Relaxed structures from a DFT study of the reaction OH* + aniline → NHPh* + H2O (surface group's replacement) on hydroxylated wurtzite ZnO(0001), with 5.6 bridging OH per nm²

They can include metastable forms and reference structures, such as a clean host or a free molecule. Learned potentials proposed many of the starting structures, and made any amorphous part.

A slab (C6H19NO54Zn48), relaxed in r2SCAN+rVV10 with the first 54 atoms held:
128
Lattice="11.174 0 0 -5.587 9.677 0 0 0 27.5" pbc="T T F"
H 0.863 1.576 6
H 6.45 1.576 6
H 0.863 4.802 6
H 6.45 4.801 6
H 0.863 8.027 6
H 6.45 8.027 6
O 0.86 1.577 6.964
O 6.447 1.577 6.964
O 3.672 3.197 6.997
O 9.259 3.197 6.997
O 0.86 4.803 6.964
O 6.447 4.803 6.964
O -1.915 6.423 6.997
O 3.672 6.423 6.997
O 0.86 8.028 6.964
O 6.447 8.029 6.964
O -1.915 9.648 6.997
O 3.672 9.649 6.997
Zn 4.475 1.585 7.592
Zn 10.062 1.585 7.592
Zn 1.898 3.19 7.625
Zn 7.486 3.19 7.625
Zn -1.112 4.81 7.592
Zn 4.475 4.81 7.592
Zn -3.689 6.416 7.625
Zn 1.899 6.416 7.625
Zn -1.112 8.036 7.592
Zn 4.475 8.036 7.592
Zn -3.689 9.642 7.625
Zn 1.898 9.642 7.625
O 4.606 1.587 9.586
O 10.193 1.587 9.586
O 1.751 3.179 9.559
O 7.339 3.179 9.559
O -0.981 4.812 9.586
O 4.606 4.812 9.586
O 1.752 6.405 9.559
O 7.339 6.405 9.559
O -0.981 8.038 9.586
O 4.606 8.038 9.586
O -3.836 9.63 9.559
O 1.751 9.63 9.559
Zn 3.638 3.2 10.166
Zn 9.225 3.2 10.166
Zn -1.949 6.425 10.166
Zn 3.638 6.425 10.166
Zn -1.949 9.651 10.166
Zn 3.638 9.651 10.166
Zn 0.864 1.565 10.272
Zn 6.451 1.565 10.272
Zn 0.864 4.791 10.272
Zn 6.451 4.79 10.272
Zn 0.864 8.016 10.272
Zn 6.451 8.016 10.272
O 9.176 0.002 12.147
O 3.647 3.172 12.125
O 9.195 3.226 12.119
O -1.97 6.438 12.134
O -2.009 9.579 12.135
O 0.855 1.578 12.221
O 6.475 1.589 12.219
O 0.913 4.775 12.228
O 6.463 4.816 12.203
O 3.613 6.379 12.153
O 6.412 8.073 12.196
O 0.873 8.021 12.284
Zn 4.552 1.522 12.675
Zn -1.01 4.819 12.703
Zn 4.524 8.038 12.704
Zn 10.132 1.627 12.759
Zn 4.588 4.77 12.782
Zn 7.348 6.46 12.822
Zn -1.043 8.02 12.839
Zn 1.84 3.143 12.892
Zn 7.388 3.221 12.905
Zn 1.803 6.385 12.921
Zn -3.824 9.646 12.936
Zn 1.783 9.672 12.927
O 4.556 1.354 14.579
O -0.928 4.899 14.627
O 4.396 8.039 14.637
O 10.05 1.73 14.695
O 4.646 4.693 14.732
O 7.293 6.599 14.749
O -1.028 7.946 14.837
O 1.954 3.076 14.864
O 7.375 3.262 14.86
O -3.899 9.667 14.904
O 7.353 0.037 14.976
O 1.828 6.322 14.979
Zn 9.294 0.055 15.315
Zn -2.038 6.346 15.325
Zn 3.785 6.323 15.324
Zn 6.314 1.715 15.396
Zn 3.843 3.027 15.384
Zn 0.851 4.621 15.371
Zn 0.848 7.998 15.361
Zn -2.016 9.585 15.448
Zn -1.898 3.398 15.51
Zn 6.19 8.085 15.525
Zn 0.672 1.603 15.562
Zn 6.492 4.949 15.59
O -0.053 3.268 16.674
O -2.788 4.99 16.689
O 5.361 6.43 16.697
O 5.23 9.665 16.712
O 5.187 2.613 16.851
H 4.792 1.862 17.329
O -1.607 9.658 17.353
N 0.716 8.25 17.465
H 0.031 3.419 17.62
H -2.652 5.045 17.637
H -0.203 8.75 17.589
H 5.313 6.385 17.655
H 1.48 8.883 17.678
H 5.105 9.661 17.665
H 2.934 6.847 17.842
H -2.379 9.623 17.923
C 0.82 7.035 18.182
C 2.053 6.386 18.282
C -0.314 6.443 18.735
H -1.267 6.955 18.652
C 2.153 5.166 18.934
H 3.113 4.664 18.987
C -0.205 5.228 19.401
C 1.024 4.583 19.505
H -1.087 4.784 19.849
H 1.104 3.638 20.027

A slab (C6H19NO54Zn48), relaxed in r2SCAN+rVV10 with the first 54 atoms held:
128
Lattice="11.174 0 0 -5.587 9.677 0 0 0 27.5" pbc="T T F"
H 0.863 1.576 6
H 6.45 1.576 6
H 0.863 4.802 6
H 6.45 4.801 6
H 0.863 8.027 6
H 6.45 8.027 6
O 0.86 1.577 6.964
O 6.447 1.577 6.964
O 3.672 3.197 6.997
O 9.259 3.197 6.997
O 0.86 4.803 6.964
O 6.447 4.803 6.964
O -1.915 6.423 6.997
O 3.672 6.423 6.997
O 0.86 8.028 6.964
O 6.447 8.029 6.964
O -1.915 9.648 6.997
O 3.672 9.649 6.997
Zn 4.475 1.585 7.592
Zn 10.062 1.585 7.592
Zn 1.898 3.19 7.625
Zn 7.486 3.19 7.625
Zn -1.112 4.81 7.592
Zn 4.475 4.81 7.592
Zn -3.689 6.416 7.625
Zn 1.899 6.416 7.625
Zn -1.112 8.036 7.592
Zn 4.475 8.036 7.592
Zn -3.689 9.642 7.625
Zn 1.898 9.642 7.625
O 4.606 1.587 9.586
O 10.193 1.587 9.586
O 1.751 3.179 9.559
O 7.339 3.179 9.559
O -0.981 4.812 9.586
O 4.606 4.812 9.586
O 1.752 6.405 9.559
O 7.339 6.405 9.559
O -0.981 8.038 9.586
O 4.606 8.038 9.586
O -3.836 9.63 9.559
O 1.751 9.63 9.559
Zn 3.638 3.2 10.166
Zn 9.225 3.2 10.166
Zn -1.949 6.425 10.166
Zn 3.638 6.425 10.166
Zn -1.949 9.651 10.166
Zn 3.638 9.651 10.166
Zn 0.864 1.565 10.272
Zn 6.451 1.565 10.272
Zn 0.864 4.791 10.272
Zn 6.451 4.79 10.272
Zn 0.864 8.016 10.272
Zn 6.451 8.016 10.272
O 3.604 3.168 12.126
O 9.192 3.217 12.127
O 3.585 6.394 12.146
O -1.986 6.459 12.116
O -1.985 9.601 12.114
O 3.59 9.665 12.143
O 0.866 1.567 12.223
O 6.495 1.609 12.231
O 0.905 4.768 12.234
O 6.456 4.814 12.226
O 6.414 8.023 12.205
O 0.891 8.025 12.271
Zn 4.563 1.542 12.665
Zn 10.136 1.605 12.728
Zn -1.026 4.844 12.674
Zn 4.551 4.779 12.723
Zn 4.522 8.03 12.717
Zn -1.029 8.029 12.808
Zn 1.811 3.144 12.936
Zn 7.398 3.233 12.935
Zn 1.781 6.382 12.946
Zn 7.378 6.443 12.889
Zn -3.802 9.612 12.872
Zn 1.785 9.669 12.939
O 4.575 1.426 14.567
O -1.017 4.954 14.576
O 10.103 1.678 14.67
O 4.519 4.7 14.666
O 4.405 8.024 14.651
O 7.347 6.502 14.845
O -1 8.03 14.757
O -3.841 9.562 14.823
O 7.371 0.067 14.981
O 1.845 3.048 14.953
O 7.427 3.332 14.952
O 1.777 6.313 15.004
Zn 9.305 0.031 15.373
Zn 6.327 1.731 15.425
Zn 3.781 3.031 15.391
Zn -1.813 3.345 15.397
Zn 0.733 4.64 15.435
Zn 3.716 6.344 15.362
Zn 0.836 8.033 15.401
Zn -1.976 9.617 15.418
Zn 0.731 1.466 15.457
Zn 6.322 4.918 15.451
Zn -1.956 6.443 15.457
Zn 6.214 8.031 15.523
O 10.947 0.006 16.648
O 5.342 6.347 16.658
O 5.222 2.74 16.802
O -0.369 3.61 16.8
O 3.968 0.279 17.293
H 4.811 2.03 17.332
H -0.748 4.328 17.343
O -1.528 6.11 17.313
N 0.451 8.126 17.439
H -0.274 8.88 17.507
H 10.772 0.028 17.595
H 5.215 6.306 17.61
H -0.048 7.241 17.634
H 3.245 0.065 17.888
H -2.223 6.341 17.933
H 6.975 0.835 18.092
C 1.613 8.375 18.192
C 7.604 0.016 18.432
H 2.092 6.3 18.478
C 2.408 7.323 18.655
C 8.773 0.274 19.135
H 9.068 1.301 19.317
C 3.572 7.59 19.364
C 3.97 8.902 19.609
H 4.162 6.765 19.75
H 4.87 9.104 20.177

A slab (C6H19NO54Zn48), relaxed in r2SCAN+rVV10 with the first 54 atoms held:
128
Lattice="11.174 0 0 -5.587 9.677 0 0 0 27.5" pbc="T T F"
H 0.863 1.576 6
H 6.45 1.576 6
H 0.863 4.802 6
H 6.45 4.801 6
H 0.863 8.027 6
H 6.45 8.027 6
O 0.86 1.577 6.964
O 6.447 1.577 6.964
O 3.672 3.197 6.997
O 9.259 3.197 6.997
O 0.86 4.803 6.964
O 6.447 4.803 6.964
O -1.915 6.423 6.997
O 3.672 6.423 6.997
O 0.86 8.028 6.964
O 6.447 8.029 6.964
O -1.915 9.648 6.997
O 3.672 9.649 6.997
Zn 4.475 1.585 7.592
Zn 10.062 1.585 7.592
Zn 1.898 3.19 7.625
Zn 7.486 3.19 7.625
Zn -1.112 4.81 7.592
Zn 4.475 4.81 7.592
Zn -3.689 6.416 7.625
Zn 1.899 6.416 7.625
Zn -1.112 8.036 7.592
Zn 4.475 8.036 7.592
Zn -3.689 9.642 7.625
Zn 1.898 9.642 7.625
O 4.606 1.587 9.586
O 10.193 1.587 9.586
O 1.751 3.179 9.559
O 7.339 3.179 9.559
O -0.981 4.812 9.586
O 4.606 4.812 9.586
O 1.752 6.405 9.559
O 7.339 6.405 9.559
O -0.981 8.038 9.586
O 4.606 8.038 9.586
O -3.836 9.63 9.559
O 1.751 9.63 9.559
Zn 3.638 3.2 10.166
Zn 9.225 3.2 10.166
Zn -1.949 6.425 10.166
Zn 3.638 6.425 10.166
Zn -1.949 9.651 10.166
Zn 3.638 9.651 10.166
Zn 0.864 1.565 10.272
Zn 6.451 1.565 10.272
Zn 0.864 4.791 10.272
Zn 6.451 4.79 10.272
Zn 0.864 8.016 10.272
Zn 6.451 8.016 10.272
O 3.605 3.169 12.126
O 9.192 3.218 12.126
O 3.589 6.397 12.143
O -1.986 6.461 12.115
O -1.985 9.603 12.115
O 3.586 9.667 12.145
O 0.869 1.562 12.225
O 6.494 1.608 12.233
O 0.907 4.767 12.231
O 6.454 4.81 12.223
O 6.414 8.028 12.205
O 0.891 8.027 12.27
Zn 4.562 1.542 12.672
Zn 10.138 1.606 12.725
Zn -1.024 4.845 12.667
Zn 4.55 4.781 12.727
Zn 4.522 8.032 12.716
Zn -1.03 8.032 12.808
Zn 1.811 3.143 12.934
Zn 7.399 3.233 12.936
Zn 1.785 6.383 12.94
Zn 7.372 6.44 12.878
Zn -3.796 9.61 12.886
Zn 1.783 9.67 12.944
O 4.572 1.428 14.574
O -1.012 4.957 14.569
O 4.404 8.033 14.65
O 10.106 1.681 14.668
O 4.517 4.706 14.669
O 7.333 6.494 14.83
O -1.003 8.03 14.757
O -3.829 9.556 14.841
O 7.366 0.067 15
O 1.843 3.047 14.951
O 7.434 3.333 14.951
O 1.783 6.313 14.986
Zn 9.304 0.036 15.364
Zn 6.323 1.739 15.429
Zn 3.776 3.037 15.392
Zn -1.806 3.351 15.393
Zn 0.74 4.648 15.427
Zn -1.973 6.442 15.426
Zn 3.718 6.351 15.371
Zn 0.835 8.025 15.399
Zn 0.735 1.463 15.454
Zn 6.317 4.912 15.464
Zn 6.213 8.027 15.524
Zn -1.96 9.618 15.451
O 10.935 0.026 16.654
O 5.354 6.373 16.652
O 5.228 2.78 16.791
O -0.36 3.634 16.8
O 4.047 0.284 17.308
H 4.848 2.071 17.345
H -0.764 4.344 17.335
O -1.602 6.097 17.297
N 0.443 7.971 17.433
H -0.239 7.185 17.523
H 10.795 0.051 17.605
H 5.183 6.36 17.599
H -0.107 8.837 17.595
H 3.347 0.064 17.927
H -2.318 6.317 17.899
H 1.527 5.676 18.19
C 1.613 7.825 18.198
H 7.543 0.261 18.393
C 2.098 6.548 18.499
C 2.337 8.946 18.616
C 3.276 6.399 19.219
C 3.512 8.787 19.34
H 3.63 5.402 19.457
C 3.992 7.516 19.643
H 4.044 9.666 19.688
H 4.901 7.397 20.22

A slab (C6H19NO54Zn48), relaxed in r2SCAN+rVV10 with the first 54 atoms held:
128
Lattice="11.174 0 0 -5.587 9.677 0 0 0 27.5" pbc="T T F"
H 0.863 1.576 6
H 6.45 1.576 6
H 0.863 4.802 6
H 6.45 4.802 6
H 0.863 8.027 6
H 6.45 8.027 6
O 0.86 1.577 6.964
O 6.447 1.577 6.964
O 3.672 3.197 6.997
O 9.259 3.197 6.997
O 0.86 4.803 6.964
O 6.447 4.803 6.964
O -1.915 6.423 6.997
O 3.672 6.423 6.997
O 0.86 8.028 6.964
O 6.447 8.029 6.964
O -1.915 9.648 6.997
O 3.672 9.648 6.997
Zn 4.475 1.585 7.592
Zn 10.062 1.585 7.592
Zn 1.898 3.19 7.626
Zn 7.486 3.19 7.626
Zn -1.112 4.81 7.592
Zn 4.475 4.81 7.592
Zn -3.688 6.416 7.626
Zn 1.898 6.416 7.626
Zn -1.112 8.036 7.592
Zn 4.475 8.036 7.592
Zn -3.688 9.642 7.626
Zn 1.898 9.642 7.626
O 4.606 1.587 9.586
O 10.193 1.587 9.586
O 1.752 3.179 9.559
O 7.339 3.179 9.559
O -0.981 4.812 9.586
O 4.606 4.812 9.586
O 1.752 6.405 9.559
O 7.339 6.405 9.559
O -0.981 8.038 9.586
O 4.606 8.038 9.586
O -3.836 9.63 9.559
O 1.752 9.63 9.559
Zn 3.638 3.2 10.166
Zn 9.225 3.2 10.166
Zn -1.949 6.425 10.166
Zn 3.638 6.425 10.166
Zn -1.949 9.651 10.166
Zn 3.638 9.651 10.166
Zn 0.864 1.565 10.272
Zn 6.451 1.565 10.272
Zn 0.864 4.791 10.272
Zn 6.451 4.79 10.272
Zn 0.864 8.016 10.272
Zn 6.451 8.016 10.272
O 3.592 3.199 12.111
O -1.98 6.388 12.149
O 3.591 6.412 12.11
O 3.556 9.629 12.117
O -2.032 9.659 12.118
O 0.873 1.56 12.229
O 6.486 1.584 12.228
O 9.193 3.222 12.15
O 6.49 4.799 12.23
O 0.873 8.041 12.228
O 6.485 8.018 12.228
O 0.864 4.801 12.255
Zn 4.564 1.578 12.655
Zn 10.119 1.567 12.655
Zn 4.575 4.807 12.663
Zn -1.055 8.044 12.651
Zn 4.563 8.033 12.656
Zn -1.033 4.805 12.83
Zn 1.794 3.17 12.893
Zn 1.794 6.432 12.895
Zn 7.384 3.189 12.977
Zn 7.383 6.411 12.973
Zn -3.821 9.628 12.974
Zn 1.768 9.65 12.972
O 10.075 1.49 14.567
O 4.524 1.604 14.565
O 4.533 4.806 14.579
O 4.522 8.004 14.565
O -1.101 8.117 14.563
O -0.981 4.803 14.827
O 1.819 3.145 14.908
O 1.816 6.464 14.91
O 7.414 3.176 14.976
O 7.41 6.426 14.968
O 1.726 9.628 15.003
O -3.862 9.652 15.006
Zn 3.66 0.033 15.339
Zn 3.74 3.203 15.311
Zn 3.738 6.407 15.317
Zn 3.659 9.574 15.344
Zn 9.326 3.107 15.405
Zn 0.9 4.803 15.417
Zn -1.857 6.498 15.397
Zn 0.657 1.595 15.46
Zn 0.65 8.013 15.459
Zn 6.221 1.585 15.588
Zn 6.282 4.802 15.56
Zn 6.217 8.017 15.591
O 5.288 3.226 16.678
O 5.298 6.378 16.676
O 5.014 0.188 16.836
O 4.997 9.41 16.848
O -0.518 2.572 16.899
O -0.546 7.031 16.896
H -0.802 1.746 17.321
H -0.827 7.857 17.316
N 0.814 4.817 17.51
H 4.765 0.7 17.612
H 5.101 3.369 17.611
H 0.291 3.929 17.608
H 0.209 5.657 17.573
H 5.113 6.27 17.615
H 4.738 8.877 17.605
C 1.967 4.911 18.295
H 1.945 7.057 18.336
H 2.229 2.787 18.461
C 2.631 3.759 18.729
C 2.473 6.165 18.658
C 3.768 3.864 19.521
C 3.609 6.258 19.451
H 3.974 7.235 19.749
H 4.256 2.962 19.875
C 4.269 5.111 19.885
H 5.149 5.186 20.51

A slab (C6H17NO53Zn48), relaxed in r2SCAN+rVV10 with the first 54 atoms held:
125
Lattice="11.174 0 0 -5.587 9.677 0 0 0 27.5" pbc="T T F"
H 0.863 1.576 6
H 6.45 1.576 6
H 0.863 4.802 6
H 6.45 4.801 6
H 0.863 8.027 6
H 6.45 8.027 6
O 0.86 1.577 6.964
O 6.447 1.577 6.964
O 3.672 3.197 6.997
O 9.259 3.197 6.997
O 0.86 4.803 6.964
O 6.447 4.803 6.964
O -1.915 6.423 6.997
O 3.672 6.423 6.997
O 0.86 8.028 6.964
O 6.447 8.029 6.964
O -1.915 9.648 6.997
O 3.672 9.649 6.997
Zn 4.475 1.585 7.592
Zn 10.062 1.585 7.592
Zn 1.898 3.19 7.625
Zn 7.486 3.19 7.625
Zn -1.112 4.81 7.592
Zn 4.475 4.81 7.592
Zn -3.689 6.416 7.625
Zn 1.899 6.416 7.625
Zn -1.112 8.036 7.592
Zn 4.475 8.036 7.592
Zn -3.689 9.642 7.625
Zn 1.898 9.642 7.625
O 4.606 1.587 9.586
O 10.193 1.587 9.586
O 1.751 3.179 9.559
O 7.339 3.179 9.559
O -0.981 4.812 9.586
O 4.606 4.812 9.586
O 1.752 6.405 9.559
O 7.339 6.405 9.559
O -0.981 8.038 9.586
O 4.606 8.038 9.586
O -3.836 9.63 9.559
O 1.751 9.63 9.559
Zn 3.638 3.2 10.166
Zn 9.225 3.2 10.166
Zn -1.949 6.425 10.166
Zn 3.638 6.425 10.166
Zn -1.949 9.651 10.166
Zn 3.638 9.651 10.166
Zn 0.864 1.565 10.272
Zn 6.451 1.565 10.272
Zn 0.864 4.791 10.272
Zn 6.451 4.79 10.272
Zn 0.864 8.016 10.272
Zn 6.451 8.016 10.272
O 3.614 3.178 12.115
O 9.188 3.217 12.134
O -2.006 6.415 12.122
O 3.56 6.421 12.138
O -1.995 9.623 12.136
O 3.613 9.66 12.124
O 0.885 1.549 12.22
O 6.481 1.595 12.22
O 6.461 4.794 12.221
O 6.459 8.035 12.221
O 0.873 4.801 12.252
O 0.886 8.03 12.254
Zn 4.569 1.558 12.681
Zn 10.151 1.606 12.704
Zn 4.553 4.81 12.676
Zn -1.043 8.006 12.717
Zn 4.554 8.03 12.692
Zn -1.05 4.827 12.757
Zn 1.802 3.158 12.878
Zn 7.359 6.417 12.927
Zn 1.808 9.671 12.897
Zn 7.388 3.202 12.96
Zn 1.769 6.409 12.966
Zn -3.801 9.625 12.968
O 4.57 1.515 14.609
O 10.136 1.643 14.63
O 4.474 4.806 14.6
O 4.481 8.028 14.617
O -1.055 4.89 14.697
O -1.036 7.951 14.656
O 7.437 0.038 14.898
O 1.865 3.114 14.853
O 7.409 3.217 14.949
O 7.298 6.42 14.884
O -3.768 9.611 14.971
O 1.719 6.41 15.076
Zn 9.341 0.011 15.31
Zn 3.748 3.142 15.289
Zn -1.852 9.592 15.33
Zn -1.844 3.247 15.411
Zn 0.754 4.661 15.407
Zn 3.687 6.415 15.351
Zn 0.756 8.151 15.382
Zn 6.233 4.816 15.514
Zn -2.007 6.446 15.492
Zn 0.714 1.55 15.58
Zn 6.306 1.614 15.554
Zn 6.239 8.007 15.581
O -0.081 3.212 16.648
O 5.287 3.161 16.667
O 5.253 6.402 16.693
O -0.209 9.549 16.677
O 5.293 9.64 16.687
H 7.665 4.674 17.221
N -1.636 6.497 17.407
H 10.754 0.013 17.638
H 5.164 3.199 17.62
H -0.215 3.317 17.597
H -0.31 9.521 17.633
H 5.188 6.39 17.652
H -0.894 7.115 17.715
C 8.423 4.439 17.962
C -1.733 5.397 18.195
H 7.539 2.557 18.45
C 8.338 3.257 18.682
C -0.842 5.103 19.258
H -0.055 5.815 19.49
C 9.256 2.969 19.689
C -0.936 3.921 19.975
H 9.197 2.048 20.253
H -0.222 3.731 20.769

A slab (C6H17NO53Zn48), relaxed in r2SCAN+rVV10 with the first 54 atoms held:
125
Lattice="11.174 0 0 -5.587 9.677 0 0 0 27.5" pbc="T T F"
H 0.863 1.576 6
H 6.45 1.576 6
H 0.863 4.802 6
H 6.45 4.801 6
H 0.863 8.027 6
H 6.45 8.027 6
O 0.86 1.577 6.964
O 6.447 1.577 6.964
O 3.672 3.197 6.997
O 9.259 3.197 6.997
O 0.86 4.803 6.964
O 6.447 4.803 6.964
O -1.915 6.423 6.997
O 3.672 6.423 6.997
O 0.86 8.028 6.964
O 6.447 8.029 6.964
O -1.915 9.648 6.997
O 3.672 9.649 6.997
Zn 4.475 1.585 7.592
Zn 10.062 1.585 7.592
Zn 1.898 3.19 7.625
Zn 7.486 3.19 7.625
Zn -1.112 4.81 7.592
Zn 4.475 4.81 7.592
Zn -3.689 6.416 7.625
Zn 1.899 6.416 7.625
Zn -1.112 8.036 7.592
Zn 4.475 8.036 7.592
Zn -3.689 9.642 7.625
Zn 1.898 9.642 7.625
O 4.606 1.587 9.586
O 10.193 1.587 9.586
O 1.751 3.179 9.559
O 7.339 3.179 9.559
O -0.981 4.812 9.586
O 4.606 4.812 9.586
O 1.752 6.405 9.559
O 7.339 6.405 9.559
O -0.981 8.038 9.586
O 4.606 8.038 9.586
O -3.836 9.63 9.559
O 1.751 9.63 9.559
Zn 3.638 3.2 10.166
Zn 9.225 3.2 10.166
Zn -1.949 6.425 10.166
Zn 3.638 6.425 10.166
Zn -1.949 9.651 10.166
Zn 3.638 9.651 10.166
Zn 0.864 1.565 10.272
Zn 6.451 1.565 10.272
Zn 0.864 4.791 10.272
Zn 6.451 4.79 10.272
Zn 0.864 8.016 10.272
Zn 6.451 8.016 10.272
O 3.612 3.182 12.116
O 9.185 3.219 12.14
O -2.011 6.43 12.125
O 3.566 6.422 12.134
O -1.985 9.613 12.139
O 3.6 9.659 12.124
O 0.888 1.545 12.22
O 6.487 1.591 12.222
O 6.46 4.786 12.219
O 0.878 8.031 12.247
O 6.456 8.038 12.219
O 0.877 4.797 12.255
Zn 4.572 1.558 12.67
Zn 10.149 1.598 12.685
Zn -1.051 4.841 12.727
Zn 4.554 4.812 12.683
Zn 4.55 8.034 12.686
Zn -1.034 8.005 12.764
Zn 1.805 3.151 12.875
Zn 7.348 6.413 12.918
Zn 1.796 9.658 12.921
Zn 7.377 3.198 12.966
Zn 1.773 6.424 12.964
Zn -3.79 9.621 12.962
O 4.56 1.537 14.589
O 10.146 1.639 14.614
O 4.48 4.812 14.606
O 4.489 8.04 14.612
O -1.055 4.916 14.674
O -1.028 7.935 14.706
O 7.433 0.019 14.915
O 1.85 3.097 14.872
O 7.262 6.411 14.872
O 7.41 3.218 14.969
O 1.738 6.409 15.027
O -3.76 9.61 14.965
Zn 9.33 0.014 15.307
Zn 3.751 3.151 15.283
Zn -1.849 3.251 15.337
Zn 0.765 4.663 15.321
Zn 3.691 6.426 15.337
Zn -1.843 9.604 15.344
Zn -2.04 6.417 15.489
Zn 6.244 8.02 15.549
Zn 0.742 8.155 15.514
Zn 0.708 1.543 15.565
Zn 6.287 1.614 15.578
Zn 6.233 4.819 15.563
O -0.198 3.267 16.649
O 5.353 0.031 16.65
O 5.286 3.213 16.673
O 5.246 6.432 16.715
O 5.301 9.665 16.681
H 0.386 5.987 17.094
N -2.125 6.616 17.433
H 10.755 0.008 17.632
H 5.164 3.18 17.625
H -0.292 3.428 17.592
H -0.296 9.567 17.602
H 5.119 6.41 17.667
C 0.239 6.761 17.839
H -3.023 6.906 17.805
H 2.333 6.99 18.211
C -1.098 7.11 18.164
C 1.332 7.3 18.503
C -1.251 8.004 19.255
C 1.155 8.216 19.536
H -2.254 8.289 19.558
C -0.153 8.539 19.91
H 2.001 8.649 20.051
H -0.318 9.231 20.729

A slab (C6H17NO53Zn48), relaxed in r2SCAN+rVV10 with the first 54 atoms held:
125
Lattice="11.174 0 0 -5.587 9.677 0 0 0 27.5" pbc="T T F"
H 0.863 1.576 6
H 6.45 1.576 6
H 0.863 4.802 6
H 6.45 4.801 6
H 0.863 8.027 6
H 6.45 8.027 6
O 0.86 1.577 6.964
O 6.447 1.577 6.964
O 3.672 3.197 6.997
O 9.259 3.197 6.997
O 0.86 4.803 6.964
O 6.447 4.803 6.964
O -1.915 6.423 6.997
O 3.672 6.423 6.997
O 0.86 8.028 6.964
O 6.447 8.029 6.964
O -1.915 9.648 6.997
O 3.672 9.649 6.997
Zn 4.475 1.585 7.592
Zn 10.062 1.585 7.592
Zn 1.898 3.19 7.625
Zn 7.486 3.19 7.625
Zn -1.112 4.81 7.592
Zn 4.475 4.81 7.592
Zn -3.689 6.416 7.625
Zn 1.899 6.416 7.625
Zn -1.112 8.036 7.592
Zn 4.475 8.036 7.592
Zn -3.689 9.642 7.625
Zn 1.898 9.642 7.625
O 4.606 1.587 9.586
O 10.193 1.587 9.586
O 1.751 3.179 9.559
O 7.339 3.179 9.559
O -0.981 4.812 9.586
O 4.606 4.812 9.586
O 1.752 6.405 9.559
O 7.339 6.405 9.559
O -0.981 8.038 9.586
O 4.606 8.038 9.586
O -3.836 9.63 9.559
O 1.751 9.63 9.559
Zn 3.638 3.2 10.166
Zn 9.225 3.2 10.166
Zn -1.949 6.425 10.166
Zn 3.638 6.425 10.166
Zn -1.949 9.651 10.166
Zn 3.638 9.651 10.166
Zn 0.864 1.565 10.272
Zn 6.451 1.565 10.272
Zn 0.864 4.791 10.272
Zn 6.451 4.79 10.272
Zn 0.864 8.016 10.272
Zn 6.451 8.016 10.272
O 3.605 3.183 12.122
O 9.184 3.219 12.141
O -2.012 6.422 12.118
O 3.562 6.419 12.138
O -1.991 9.625 12.134
O 3.613 9.658 12.123
O 0.892 1.55 12.221
O 6.479 1.596 12.221
O 6.454 4.785 12.215
O 6.455 8.031 12.217
O 0.878 4.797 12.257
O 0.891 8.028 12.25
Zn 4.566 1.565 12.682
Zn 10.155 1.602 12.684
Zn -1.049 4.839 12.733
Zn 4.553 4.811 12.698
Zn -1.038 8.008 12.712
Zn 4.553 8.025 12.697
Zn 1.801 3.156 12.899
Zn 7.347 6.405 12.924
Zn 1.806 9.671 12.897
Zn 7.373 3.206 12.969
Zn 1.774 6.411 12.971
Zn -3.799 9.614 12.959
O 4.559 1.529 14.609
O 10.159 1.643 14.615
O 4.473 4.811 14.617
O -1.017 7.959 14.646
O 4.483 8.029 14.621
O -1.054 4.919 14.677
O 7.446 0.047 14.895
O 1.835 3.106 14.898
O 7.284 6.393 14.865
O 7.41 3.213 14.965
O -3.763 9.593 14.958
O 1.719 6.413 15.078
Zn 9.35 0.013 15.3
Zn -1.849 3.249 15.32
Zn 3.738 3.155 15.305
Zn -1.849 9.593 15.309
Zn 0.743 4.678 15.407
Zn 3.688 6.418 15.371
Zn 0.765 8.16 15.392
Zn -2.002 6.448 15.47
Zn 0.719 1.529 15.566
Zn 6.294 1.615 15.564
Zn 6.238 4.823 15.611
Zn 6.251 7.981 15.579
O 5.264 3.165 16.664
O -0.218 3.297 16.674
O 5.245 6.426 16.7
O -0.198 9.571 16.667
O 5.318 9.673 16.678
N -2.027 6.849 17.378
H 8.578 4.288 17.475
H 5.194 3.297 17.614
H -0.333 3.451 17.617
H -1.894 7.831 17.594
H -0.228 9.528 17.627
H 5.202 9.667 17.632
H 5.261 6.401 17.663
C 7.994 4.887 18.17
C -2.929 6.279 18.223
H 6.964 3.197 18.967
C 7.088 4.275 19.022
C -3.662 7.008 19.192
H -3.499 8.08 19.267
C 6.359 5.015 19.949
C 6.593 6.39 20.023
H 5.655 4.535 20.617
H 6.049 6.989 20.746
